Relaxed structures from a DFT study of an O vacancy holding one H in amorphous In-Ga oxide (In:Ga = 1:2)

They can include metastable forms and reference structures, such as a clean host or a free molecule. Learned potentials proposed many of the starting structures, and made any amorphous part.

A periodic cell (Ga48HIn24O107, charge -1), relaxed in HSE06:
180
Lattice="12.9683 0 0 0 12.9683 0 0 0 12.9683" pbc="T T T"
O 6.319 12.497 0.053
O 6.849 4.827 0.245
In 8.698 5.876 0.216
O 10.922 10.222 0.189
In 10.254 2.849 0.427
O 3.338 11.245 0.602
Ga 4.425 2.504 0.748
In 3.822 5.831 0.744
O 10.38 7.007 0.747
Ga 4.603 12.551 0.651
O 12.3 4.962 0.777
Ga 1.357 11.714 0.761
O 8.694 11.727 0.837
O 5.364 9.258 0.908
Ga 7.141 10.212 0.902
Ga 7.779 0.38 0.98
Ga 0.962 4.21 1.138
O 1.012 9.909 1.072
O 12.493 12.252 1.087
Ga 12.665 1.162 1.163
O 1.645 0.417 1.466
O 6.081 2.173 1.608
Ga 7.08 3.752 1.66
O 8.964 3.993 1.672
O 10.92 1.522 1.811
Ga 11.788 6.443 1.755
Ga 11.307 11.048 1.789
O 3.23 7.526 1.925
O 0.497 2.693 2.097
O 3.316 2.572 2.205
O 2.149 5.132 2.2
O 8.246 9.323 2.18
O 4.936 5.179 2.383
Ga 8.145 7.495 2.356
O 4.441 0.042 2.451
O 0.237 7.313 2.529
Ga 4.541 8.661 2.48
O 6.503 11.175 2.454
O 7.984 0.567 2.842
Ga 2.784 0.916 2.771
Ga 0.57 9.242 2.817
O 11.753 9.682 3.023
O 10.749 5.934 3.195
Ga 1.927 6.803 3.175
In 8.44 11.276 3.199
O 10.403 11.882 3.172
O 7.047 4.133 3.47
Ga 5.077 11.58 3.503
In 10.204 0.982 3.65
In 3.528 4.128 3.64
O 1.26 10.943 3.592
In 6.171 1.442 3.704
In 9.157 4.587 3.694
Ga 6.145 5.846 3.688
O 5.63 7.767 3.683
O 4.097 10.07 3.694
Ga 0.242 2.586 3.938
O 1.795 8.473 4.039
O 7.979 6.495 4.148
O 12.424 0.958 4.159
O 2.427 0.495 4.512
O 9.85 2.835 4.461
O 4.418 2.468 4.73
O 12.358 3.998 4.683
O 2.458 5.693 4.719
Ga 2.378 10.041 4.84
O 5.651 12.658 4.816
O 1.828 3.09 4.934
Ga 11.252 6.446 4.858
In 0.592 12.407 4.912
In 10.99 9.828 4.981
O 8.984 10.455 5.035
O 5.058 5.253 5.066
O 10.197 7.893 5.338
O 7.066 2.2 5.385
O 12.951 6.449 5.423
O 9.56 0.397 5.635
Ga 0.871 4.766 5.576
In 5.358 8.626 5.57
Ga 2.988 1.709 5.849
O 10.045 5.334 5.777
Ga 8.708 6.815 5.949
In 5.658 3.54 6.073
O 3.435 9.224 6.127
O 12.683 9.189 6.053
In 10.844 3.409 6.205
O 11.891 11.673 6.239
Ga 3.62 6.003 6.307
O 6.173 10.416 6.332
O 1.609 11.185 6.278
O 7.455 8.215 6.388
Ga 7.954 9.988 6.439
Ga 8.272 1.431 6.479
Ga 0.52 7.662 6.734
Ga 10.932 0.173 6.832
In 5.447 12.264 6.891
O 11.896 1.754 6.969
O 4.903 7.17 6.976
O 3.808 4.313 7.122
O 7.681 5.71 7.113
O 4.328 1.039 7.192
O 1.72 1.186 7.248
O 0.27 4.105 7.245
O 1.991 6.529 7.151
O 9.136 2.777 7.375
Ga 0.11 10.533 7.397
O 7.318 0.211 7.537
Ga 3.012 9.67 7.845
O 8.834 10.541 7.949
Ga 0.436 2.347 8.044
O 6.122 3.194 8.036
O 3.703 11.401 7.997
O 1.277 9.046 8.146
O 12.467 6.899 8.211
In 6.665 7.207 8.167
O 9.508 7.727 8.249
Ga 2.389 12.709 8.311
O 10.052 12.924 8.443
In 7.992 4.151 8.451
In 1.18 5.369 8.729
O 11.805 9.723 8.689
Ga 4.619 4.501 8.762
Ga 10.01 9.399 8.814
O 0.796 11.783 8.84
Ga 8.258 12.142 8.77
Ga 10.732 6.574 8.909
O 9.981 4.916 9.019
In 5.079 1.541 9.138
O 4.012 8.879 9.214
O 5.939 5.657 9.318
O 6.391 11.473 9.263
O 1.358 3.375 9.491
O 12.533 1.514 9.592
O 3.158 5.447 9.628
Ga 12.947 8.365 9.567
O 6.774 8.646 9.683
Ga 5.444 9.949 9.705
O 3.224 0.529 9.801
Ga 10.898 0.701 9.896
O 4.513 3.239 10.101
O 1.151 7.001 10.304
O 9.814 2.105 10.459
O 7.629 3.685 10.479
Ga 10.325 3.935 10.512
In 3.297 7.328 10.496
O 11.424 7.251 10.536
O 6.448 0.95 10.578
O 9.591 9.492 10.612
Ga 0.12 11.501 10.567
O 8.467 12.399 10.641
O 12.173 4.244 10.663
O 11.389 12.189 10.896
Ga 0.103 2.61 11.003
O 0.233 9.681 10.978
Ga 7.951 1.962 11.055
In 2.836 3.829 11.108
Ga 7.942 8.556 11.206
Ga 6.581 12.021 11.153
In 6.25 5.263 11.322
O 4.902 10.803 11.265
O 7.842 6.705 11.4
Ga 2.548 0.619 11.498
O 1.708 2.197 11.846
In 12.822 5.884 11.785
O 1.38 12.172 11.819
O 4.611 6.549 11.919
In 9.657 11.277 11.916
O 2.804 8.723 12.034
O 7.359 10.21 12.016
O 9.876 4.456 12.165
In 10.799 8.382 12.248
O 12.103 2.057 12.539
O 1.665 4.944 12.484
Ga 1.036 8.929 12.491
Ga 4.104 9.854 12.624
O 3.977 1.007 12.669
O 4.223 3.975 12.736
H 8.87 8.463 12.657
O 8.427 1.69 12.835
O 12.782 7.655 12.839

A periodic cell (Ga48HIn24O107, charge +1), relaxed in r2SCAN:
180
Lattice="12.9683 0 0 0 12.9683 0 0 0 12.9683" pbc="T T T"
O 8.299 2.042 0.061
In 8.769 5.874 0.078
O 6.514 12.467 0.106
O 10.896 10.165 0.19
O 6.953 4.878 0.259
O 3.35 11.367 0.48
In 10.617 3.208 0.556
O 10.282 7.147 0.558
Ga 4.409 2.46 0.671
In 3.603 5.639 0.673
Ga 1.266 11.723 0.727
Ga 4.746 12.552 0.656
O 12.151 4.963 0.835
O 9.279 12.111 0.838
Ga 7.984 0.422 0.993
O 5.326 9.473 1.018
O 1.024 9.931 1.091
O 12.393 12.262 1.131
Ga 12.683 1.14 1.204
Ga 0.85 4.191 1.171
Ga 7.341 3.466 1.333
H 6.099 6.996 1.274
Ga 7.203 9.812 1.266
O 1.615 0.394 1.467
O 6.039 2.089 1.461
O 9.122 4.228 1.639
Ga 11.735 6.64 1.62
O 3.179 7.461 1.669
Ga 10.942 11.248 1.742
O 10.939 1.631 1.804
Ga 4.968 7.878 1.933
O 0.478 2.695 2.138
O 3.315 2.522 2.156
O 2.007 5.13 2.213
O 8.386 8.77 2.167
O 4.768 5.119 2.361
O 4.524 12.948 2.474
O 0.112 7.361 2.615
O 6.824 11.05 2.639
Ga 2.82 0.847 2.736
O 8.066 0.832 2.83
Ga 0.431 9.366 2.818
O 11.585 9.752 2.909
O 10.475 6.301 3.067
Ga 1.934 6.92 3.06
O 6.99 3.881 3.178
Ga 9.018 7.652 3.364
O 10.325 11.955 3.41
Ga 6.072 5.779 3.541
Ga 5.267 11.581 3.505
In 6.224 1.742 3.613
In 3.444 4.096 3.635
In 10.364 1.126 3.682
In 8.974 4.491 3.737
O 5.44 7.674 3.708
O 1.884 8.651 3.752
O 1.008 11.017 3.828
O 7.875 6.285 3.945
Ga 0.262 2.751 3.982
In 8.247 11.953 3.953
O 12.47 1.108 4.22
O 4.145 10.474 4.345
O 2.458 0.51 4.49
O 9.982 2.964 4.56
O 12.406 4.26 4.596
O 2.483 5.817 4.625
Ga 11.266 6.513 4.733
O 6.218 12.662 4.717
O 4.435 2.438 4.75
Ga 2.318 10.137 4.83
In 10.998 10.114 4.886
O 1.843 3.185 5
O 5.092 5.204 5.013
O 10.009 7.996 4.982
In 0.612 12.604 5.137
O 8.926 10.481 5.218
O 7.16 2.403 5.362
O 12.918 6.644 5.367
In 5.021 8.76 5.394
O 9.439 0.418 5.577
Ga 0.895 4.98 5.626
Ga 2.982 1.709 5.835
O 10.115 5.521 5.855
In 5.65 3.572 6.115
O 2.963 8.932 6.113
O 12.605 9.277 6.094
Ga 3.619 5.988 6.195
In 10.954 3.576 6.341
O 11.841 11.74 6.287
Ga 8.885 6.856 6.431
O 7.487 8.104 6.414
Ga 8.258 1.554 6.497
Ga 7.877 9.861 6.542
O 6.088 10.283 6.477
O 1.658 11.352 6.523
Ga 0.525 7.734 6.739
Ga 10.803 0.195 6.84
In 5.541 12.234 6.768
O 11.829 1.714 6.926
O 4.774 7.258 6.854
O 1.851 6.266 7.026
O 4.234 0.82 7.135
O 3.827 4.324 7.098
O 1.643 1.11 7.151
O 0.038 4.072 7.211
O 7.641 5.718 7.279
O 9.191 2.825 7.415
O 7.316 0.288 7.487
Ga 0.037 10.564 7.466
Ga 2.961 9.449 7.848
Ga 0.371 2.256 7.993
O 6.125 3.115 8.066
In 6.403 7.262 8.134
O 9.677 7.671 8.055
O 8.725 10.476 8.065
O 3.801 11.088 8.136
O 12.503 6.852 8.203
O 1.2 8.946 8.194
Ga 2.385 12.493 8.152
O 9.936 12.92 8.448
In 7.963 4.122 8.518
In 1.098 5.256 8.739
Ga 4.564 4.436 8.781
Ga 9.973 9.366 8.835
O 11.758 9.695 8.773
Ga 8.161 12.152 8.754
Ga 10.81 6.487 8.883
O 0.738 11.704 8.903
O 10.041 4.851 8.963
In 5.099 1.376 9.083
O 4.007 8.725 9.202
O 6.215 11.754 9.158
O 1.359 3.224 9.365
O 5.772 5.715 9.367
Ga 5.198 10.197 9.479
O 12.414 1.472 9.569
Ga 12.95 8.304 9.588
O 6.654 8.854 9.566
O 3.249 0.304 9.704
O 3.069 5.348 9.656
Ga 10.804 0.643 9.919
O 4.424 3.07 9.988
Ga 10.422 3.84 10.438
O 1.138 6.955 10.351
O 9.735 2.076 10.507
O 11.441 7.155 10.519
In 3.279 7.269 10.516
O 7.585 3.852 10.557
O 12.266 4.18 10.582
O 9.517 9.262 10.641
Ga 0.026 11.42 10.6
O 8.339 12.176 10.635
O 6.502 1.079 10.651
O 11.289 12.113 10.881
Ga 0.15 2.49 10.952
In 2.813 3.688 11.056
Ga 7.721 8.663 11.088
O 0.078 9.571 11.093
Ga 6.507 12.2 11.149
Ga 7.91 2.17 11.2
O 5.119 10.793 11.275
Ga 2.612 0.437 11.423
In 6.166 5.354 11.389
O 7.764 6.893 11.489
O 1.759 2.024 11.738
In 12.817 5.817 11.757
O 1.304 12.106 11.803
O 2.822 8.842 11.939
O 9.992 4.52 12.041
O 4.538 6.562 11.978
In 9.578 11.195 11.955
In 11.002 8.467 12.105
O 1.614 4.802 12.503
O 7.741 9.902 12.464
O 4.048 0.931 12.583
O 12.233 2.152 12.585
O 4.287 3.922 12.603
Ga 1.102 8.886 12.564
Ga 4.129 9.929 12.628
O 12.85 7.549 12.918

A periodic cell (Ga48HIn24O107, charge +1), relaxed in HSE06:
180
Lattice="12.9683 0 0 0 12.9683 0 0 0 12.9683" pbc="T T T"
O 8.235 2.039 0.05
In 8.759 5.871 0.096
O 6.5 12.478 0.08
O 6.948 4.87 0.243
O 10.864 10.158 0.199
O 10.293 7.126 0.539
O 3.357 11.364 0.459
In 10.652 3.245 0.591
Ga 4.74 12.558 0.642
Ga 4.375 2.451 0.694
In 3.642 5.64 0.69
Ga 1.272 11.725 0.731
O 12.152 4.962 0.842
O 9.291 12.143 0.807
Ga 7.969 0.417 0.98
O 5.33 9.458 1.016
O 1.026 9.931 1.088
O 12.395 12.269 1.121
Ga 12.684 1.144 1.206
Ga 0.851 4.189 1.163
Ga 7.327 3.444 1.305
H 6.032 6.958 1.259
Ga 7.207 9.775 1.26
O 1.609 0.372 1.511
O 6.005 2.084 1.47
O 9.109 4.221 1.64
Ga 11.717 6.622 1.625
O 3.179 7.441 1.684
Ga 10.943 11.269 1.73
O 10.949 1.653 1.818
Ga 4.957 7.881 1.957
O 0.476 2.697 2.137
O 8.317 8.642 2.135
O 3.299 2.491 2.186
O 2.014 5.116 2.202
O 4.759 5.096 2.388
O 4.525 12.914 2.465
O 0.104 7.354 2.588
O 6.872 11.034 2.622
Ga 2.836 0.812 2.763
O 8.048 0.824 2.815
Ga 0.428 9.344 2.805
O 11.604 9.792 2.932
Ga 1.921 6.886 3.043
O 10.466 6.293 3.073
O 6.987 3.846 3.158
Ga 8.988 7.606 3.379
O 10.312 11.973 3.386
Ga 5.312 11.568 3.479
In 6.235 1.748 3.61
In 3.435 4.071 3.639
Ga 6.057 5.755 3.562
In 10.394 1.125 3.686
In 8.943 4.448 3.723
O 5.451 7.648 3.72
O 1.857 8.603 3.755
O 1.068 10.991 3.822
In 8.257 11.968 3.943
Ga 0.284 2.73 3.984
O 7.866 6.232 3.965
O 12.493 1.087 4.236
O 4.199 10.396 4.227
O 2.468 0.479 4.517
O 9.986 2.964 4.553
O 12.418 4.23 4.604
O 2.472 5.787 4.622
O 4.43 2.417 4.742
Ga 11.238 6.505 4.743
Ga 2.395 10.089 4.737
O 6.229 12.649 4.704
In 10.988 10.106 4.894
O 1.855 3.159 4.996
O 5.088 5.165 5.03
O 9.982 7.984 4.977
In 0.625 12.553 5.115
O 8.933 10.495 5.207
O 7.145 2.397 5.374
O 12.896 6.638 5.361
In 5.066 8.758 5.396
O 9.471 0.439 5.571
Ga 0.89 4.981 5.618
Ga 2.984 1.691 5.848
O 10.126 5.524 5.89
In 5.605 3.52 6.132
O 3.031 9.005 6.096
O 12.567 9.276 6.105
Ga 3.623 5.979 6.186
In 10.972 3.576 6.32
O 11.838 11.743 6.271
O 7.498 8.118 6.428
O 6.102 10.311 6.442
Ga 8.279 1.562 6.483
Ga 8.897 6.864 6.463
Ga 7.887 9.876 6.536
O 1.62 11.389 6.579
Ga 0.485 7.732 6.738
Ga 10.828 0.209 6.839
O 4.785 7.252 6.83
In 5.579 12.26 6.786
O 11.845 1.734 6.939
O 1.851 6.298 7.002
O 4.318 0.878 7.123
O 3.816 4.336 7.116
O 1.691 1.15 7.211
O 0.062 4.088 7.203
O 7.663 5.754 7.334
O 9.199 2.846 7.392
O 7.365 0.276 7.466
Ga 0.029 10.572 7.469
Ga 2.947 9.492 7.832
Ga 0.384 2.285 8.008
O 6.118 3.154 8.078
In 6.393 7.269 8.129
O 9.71 7.677 8.059
O 8.746 10.474 8.057
O 3.785 11.119 8.147
O 12.512 6.848 8.212
O 1.196 8.955 8.166
Ga 2.336 12.487 8.182
O 9.961 12.925 8.446
In 7.977 4.12 8.503
In 1.13 5.289 8.711
Ga 8.183 12.149 8.745
Ga 4.568 4.46 8.79
Ga 9.983 9.364 8.842
O 11.764 9.695 8.778
Ga 10.822 6.485 8.9
O 0.709 11.711 8.934
O 10.031 4.866 9.004
In 5.056 1.41 9.094
O 6.227 11.735 9.125
O 3.992 8.745 9.185
O 1.322 3.286 9.389
O 5.745 5.757 9.379
Ga 5.195 10.199 9.47
O 12.408 1.504 9.583
Ga 12.96 8.323 9.588
O 6.646 8.842 9.571
O 3.234 0.316 9.707
O 3.065 5.37 9.656
Ga 10.806 0.659 9.922
O 4.403 3.097 9.993
O 1.154 6.982 10.34
O 9.715 2.077 10.502
Ga 10.398 3.845 10.469
O 7.567 3.858 10.531
O 11.458 7.178 10.519
In 3.296 7.283 10.507
O 6.498 1.073 10.607
O 12.227 4.195 10.643
O 9.522 9.26 10.646
Ga 0.014 11.433 10.626
O 8.33 12.155 10.622
O 11.278 12.128 10.89
Ga 0.134 2.522 10.968
In 2.801 3.718 11.062
Ga 7.727 8.67 11.084
O 0.092 9.587 11.097
Ga 6.504 12.203 11.123
Ga 7.888 2.182 11.189
O 5.131 10.791 11.262
Ga 2.595 0.458 11.423
In 6.195 5.395 11.377
O 7.767 6.91 11.519
O 1.751 2.046 11.719
In 12.848 5.844 11.742
O 1.297 12.126 11.817
O 2.84 8.834 11.948
O 4.527 6.532 11.965
In 9.571 11.2 11.953
O 9.931 4.48 12.073
In 11.009 8.467 12.115
O 1.592 4.806 12.497
O 7.747 9.897 12.467
O 4.021 0.935 12.591
O 12.234 2.162 12.604
O 4.231 3.908 12.636
Ga 1.115 8.891 12.556
Ga 4.146 9.93 12.622
O 12.857 7.561 12.9

A periodic cell (Ga48HIn24O107, charge +1), relaxed in r2SCAN:
180
Lattice="12.9683 0 0 0 12.9683 0 0 0 12.9683" pbc="T T T"
O 6.494 12.516 0.038
O 8.248 2.016 0.063
O 10.85 10.12 0.201
O 6.843 4.793 0.307
In 10.594 3.245 0.623
In 8.557 6.054 0.574
O 10.415 7.493 0.56
O 3.485 11.22 0.571
Ga 4.393 2.487 0.73
In 3.738 5.833 0.719
Ga 4.76 12.54 0.664
O 12.175 4.972 0.803
Ga 1.338 11.677 0.767
O 9.167 12.024 0.936
Ga 7.935 0.431 0.983
H 10.114 8.29 1.044
O 5.369 8.984 0.961
O 1.066 9.869 1.046
Ga 0.894 4.196 1.108
O 12.452 12.226 1.069
Ga 12.637 1.123 1.187
Ga 7.136 9.615 1.218
Ga 7.283 3.452 1.439
O 1.649 0.367 1.46
O 6.013 2.067 1.569
Ga 11.826 6.623 1.568
Ga 11.13 11.143 1.74
O 10.903 1.583 1.831
O 9.059 4.028 1.814
O 3.075 7.562 1.868
O 0.463 2.688 2.07
O 3.261 2.518 2.178
O 2.056 5.133 2.159
O 4.782 5.267 2.401
O 8.509 9.203 2.423
O 6.556 10.991 2.402
O 0.188 7.357 2.528
Ga 4.445 8.543 2.538
O 4.489 12.952 2.469
Ga 2.809 0.839 2.77
Ga 0.517 9.284 2.803
O 7.99 0.576 2.873
O 10.552 6.237 2.949
O 11.679 9.668 2.89
Ga 8.846 7.43 3.019
Ga 1.863 6.8 3.163
O 6.915 3.97 3.278
In 8.409 11.386 3.279
O 10.456 11.841 3.359
O 1.233 10.958 3.546
Ga 5.143 11.515 3.48
In 3.479 4.08 3.595
Ga 6.084 5.742 3.637
In 10.255 0.996 3.689
In 6.153 1.493 3.68
O 5.58 7.684 3.709
O 4.097 10.039 3.679
Ga 0.238 2.622 3.915
In 8.911 4.4 3.87
O 12.44 0.985 4.14
O 1.711 8.471 4.076
O 7.896 6.287 4.266
O 2.436 0.434 4.523
O 9.91 2.827 4.593
O 12.356 4.095 4.563
O 4.376 2.402 4.679
O 2.445 5.679 4.651
Ga 11.219 6.485 4.652
O 9.941 7.919 4.836
In 10.905 9.955 4.847
Ga 2.37 10.05 4.792
O 5.822 12.578 4.775
In 0.563 12.41 4.917
O 1.801 3.082 4.958
O 5.048 5.147 5.071
O 8.892 10.534 5.119
O 12.896 6.505 5.281
O 7.101 2.274 5.367
Ga 0.855 4.829 5.535
In 5.33 8.61 5.559
O 9.559 0.38 5.652
Ga 2.945 1.688 5.84
O 10.11 5.437 5.759
In 5.545 3.403 6.134
Ga 8.759 6.842 6.081
O 3.406 9.21 6.084
O 12.453 9.166 6.061
Ga 3.631 5.934 6.241
O 1.536 11.104 6.249
In 10.973 3.505 6.28
O 11.859 11.703 6.267
Ga 8.315 1.486 6.45
O 7.437 8.212 6.378
Ga 7.878 10.004 6.497
O 6.081 10.369 6.502
Ga 0.504 7.687 6.59
Ga 10.902 0.192 6.887
In 5.454 12.312 6.869
O 11.915 1.733 6.969
O 1.932 6.445 6.997
O 4.836 7.141 6.967
O 4.414 1.167 7.114
O 0.142 4.099 7.182
O 3.772 4.283 7.165
O 7.697 5.74 7.179
O 1.72 1.162 7.28
O 9.21 2.804 7.372
Ga 0.024 10.52 7.359
O 7.334 0.284 7.52
Ga 2.981 9.727 7.769
O 3.648 11.46 7.923
O 9.651 7.715 7.96
O 1.256 9.014 8.037
O 8.77 10.525 8.025
Ga 0.401 2.318 8.058
O 6.147 3.25 8.1
O 12.522 6.87 8.101
In 6.569 7.214 8.139
In 8.041 4.143 8.43
Ga 2.325 12.694 8.372
O 10.015 12.958 8.51
In 1.207 5.354 8.639
O 11.797 9.713 8.743
Ga 4.642 4.513 8.793
Ga 10.795 6.524 8.758
Ga 9.999 9.362 8.76
Ga 8.241 12.192 8.755
O 0.77 11.715 8.869
O 9.985 4.933 9.04
In 5.086 1.537 9.121
O 4.009 8.963 9.157
O 6.217 11.678 9.187
O 5.876 5.754 9.411
Ga 0.059 8.322 9.432
O 1.287 3.388 9.459
O 12.52 1.444 9.627
O 3.142 5.428 9.613
O 6.78 8.738 9.615
Ga 5.433 10.057 9.598
O 3.26 0.473 9.823
Ga 10.855 0.715 9.991
O 4.523 3.224 10.112
O 1.207 7.028 10.245
O 11.495 7.177 10.399
In 3.382 7.333 10.42
O 7.793 3.864 10.529
O 6.519 1.102 10.594
O 9.776 2.122 10.608
O 9.576 9.302 10.6
Ga 0.067 11.481 10.593
O 8.346 12.184 10.649
Ga 10.135 4.05 10.659
O 12.044 4.167 10.703
O 11.32 12.134 10.932
Ga 0.07 2.586 11.007
O 0.145 9.601 11.043
In 2.822 3.786 11.088
Ga 7.869 8.565 11.126
Ga 6.502 12.232 11.11
Ga 7.941 2.148 11.198
In 6.303 5.347 11.398
O 5.246 10.688 11.35
Ga 2.565 0.558 11.53
In 12.835 5.83 11.631
O 7.85 6.848 11.639
O 1.71 2.14 11.793
O 1.382 12.098 11.823
O 4.609 6.577 11.934
In 11.229 8.612 11.868
O 2.903 8.788 11.926
In 9.553 11.22 12.006
O 9.857 4.739 12.314
O 1.578 4.879 12.442
Ga 1.183 8.854 12.503
O 7.792 9.804 12.49
O 12.15 2.119 12.602
O 4.027 0.947 12.653
O 4.172 3.973 12.735
Ga 4.242 9.809 12.651
O 12.91 7.536 12.818

A periodic cell (Ga48HIn24O107, charge +1), relaxed in HSE06:
180
Lattice="12.9683 0 0 0 12.9683 0 0 0 12.9683" pbc="T T T"
O 6.419 12.519 0.013
O 8.169 2.009 0.057
O 6.837 4.733 0.239
O 10.821 10.144 0.253
In 8.563 5.964 0.418
O 10.414 7.519 0.515
O 3.442 11.224 0.528
Ga 4.703 12.545 0.648
In 10.642 3.263 0.669
In 3.752 5.825 0.733
Ga 1.38 11.688 0.741
Ga 4.375 2.491 0.766
O 12.144 5.018 0.869
O 9.012 12.01 0.927
Ga 7.831 0.442 0.987
H 10.064 8.295 0.992
O 5.331 9.016 0.966
O 12.487 12.223 1.03
Ga 0.865 4.231 1.126
O 1.062 9.886 1.063
Ga 12.654 1.121 1.165
Ga 7.1 9.632 1.186
Ga 7.286 3.448 1.434
O 1.65 0.36 1.491
O 5.998 2.079 1.615
Ga 11.813 6.701 1.587
O 10.931 1.573 1.82
O 9.072 4.001 1.826
Ga 11.273 11.089 1.781
O 3.091 7.541 1.867
O 0.462 2.694 2.051
O 3.272 2.498 2.229
O 2.058 5.125 2.174
O 8.461 9.103 2.348
O 4.769 5.246 2.411
O 6.573 10.963 2.434
O 0.22 7.367 2.538
O 4.475 12.912 2.455
Ga 4.425 8.557 2.551
Ga 8.661 7.262 2.665
Ga 2.819 0.816 2.793
Ga 0.581 9.274 2.84
O 7.954 0.555 2.877
O 10.511 6.487 2.966
O 11.748 9.676 2.981
Ga 1.883 6.784 3.169
In 8.472 11.341 3.172
O 6.926 4.021 3.266
O 10.473 11.847 3.28
Ga 5.165 11.513 3.496
In 3.472 4.073 3.617
Ga 6.062 5.753 3.639
O 1.269 10.94 3.593
In 10.261 0.957 3.658
In 6.152 1.477 3.709
O 5.55 7.68 3.715
O 4.112 10.043 3.695
Ga 0.251 2.573 3.89
In 8.893 4.369 3.882
O 12.453 0.943 4.132
O 1.791 8.457 4.073
O 7.91 6.356 4.184
O 2.436 0.433 4.541
O 9.88 2.76 4.546
O 12.341 4.026 4.541
O 4.378 2.416 4.716
O 2.425 5.658 4.683
Ga 11.176 6.521 4.693
Ga 2.391 10.045 4.839
O 5.737 12.621 4.793
O 1.796 3.06 4.933
In 10.944 9.894 4.932
In 0.579 12.392 4.931
O 8.936 10.499 5.034
O 5.042 5.153 5.072
O 12.867 6.45 5.304
O 10.118 7.928 5.288
O 7.099 2.292 5.367
Ga 0.826 4.775 5.495
O 9.577 0.36 5.647
O 10.028 5.324 5.598
In 5.35 8.622 5.562
Ga 2.954 1.679 5.852
Ga 8.715 6.834 5.98
O 12.601 9.188 6.049
In 5.549 3.429 6.136
O 3.442 9.234 6.121
In 10.956 3.447 6.205
Ga 3.625 5.962 6.255
O 1.575 11.147 6.284
O 11.874 11.677 6.279
Ga 8.32 1.467 6.423
O 7.442 8.222 6.367
Ga 7.929 10.007 6.438
O 6.139 10.401 6.408
Ga 0.488 7.649 6.601
Ga 10.912 0.173 6.885
O 4.881 7.141 6.948
In 5.467 12.301 6.889
O 11.919 1.725 6.959
O 1.958 6.525 7.044
O 4.414 1.142 7.148
O 7.732 5.741 7.148
O 0.171 4.099 7.159
O 3.771 4.313 7.168
O 1.736 1.182 7.297
O 9.209 2.798 7.336
Ga 0.076 10.525 7.388
O 7.349 0.269 7.503
Ga 3.001 9.716 7.811
O 8.802 10.534 7.983
O 3.671 11.447 7.96
Ga 0.399 2.331 8.05
O 6.144 3.286 8.09
O 12.496 6.877 8.128
In 6.628 7.218 8.124
O 1.277 9.056 8.108
O 9.544 7.714 8.202
In 8.065 4.139 8.401
Ga 2.348 12.696 8.365
O 10.022 12.956 8.508
In 1.208 5.365 8.618
O 11.801 9.704 8.739
Ga 8.247 12.178 8.745
Ga 4.634 4.546 8.788
Ga 10.768 6.546 8.841
Ga 9.996 9.383 8.803
O 0.774 11.749 8.884
O 9.998 4.917 9.049
In 5.074 1.585 9.123
O 4.032 8.939 9.181
O 6.243 11.645 9.175
O 5.856 5.797 9.387
Ga 0.065 8.333 9.442
O 1.268 3.418 9.451
O 12.49 1.486 9.623
O 3.124 5.436 9.621
O 6.806 8.735 9.604
Ga 5.455 10.035 9.609
O 3.276 0.492 9.815
Ga 10.848 0.713 9.99
O 4.524 3.268 10.12
O 1.204 7.035 10.254
In 3.374 7.329 10.426
O 7.757 3.859 10.486
O 11.511 7.197 10.453
O 6.513 1.098 10.56
O 9.756 2.113 10.604
Ga 10.169 4.005 10.639
Ga 0.067 11.504 10.6
O 8.341 12.173 10.645
O 12.053 4.198 10.733
O 9.597 9.359 10.653
O 11.317 12.144 10.944
Ga 0.068 2.613 10.999
In 2.81 3.812 11.092
Ga 7.896 8.559 11.105
O 0.145 9.627 11.07
Ga 6.496 12.234 11.088
Ga 7.916 2.164 11.193
O 5.231 10.689 11.338
In 6.28 5.338 11.351
Ga 2.566 0.586 11.505
In 12.845 5.867 11.636
O 7.844 6.827 11.571
O 1.708 2.158 11.754
O 1.389 12.13 11.81
O 4.591 6.541 11.93
In 11.255 8.671 11.886
O 2.897 8.774 11.936
In 9.524 11.238 12.046
O 9.85 4.657 12.298
O 1.534 4.873 12.449
Ga 1.187 8.867 12.524
O 7.755 9.785 12.466
O 12.161 2.143 12.602
Ga 4.228 9.816 12.631
O 3.991 0.973 12.67
O 4.11 3.962 12.768
O 12.912 7.559 12.839
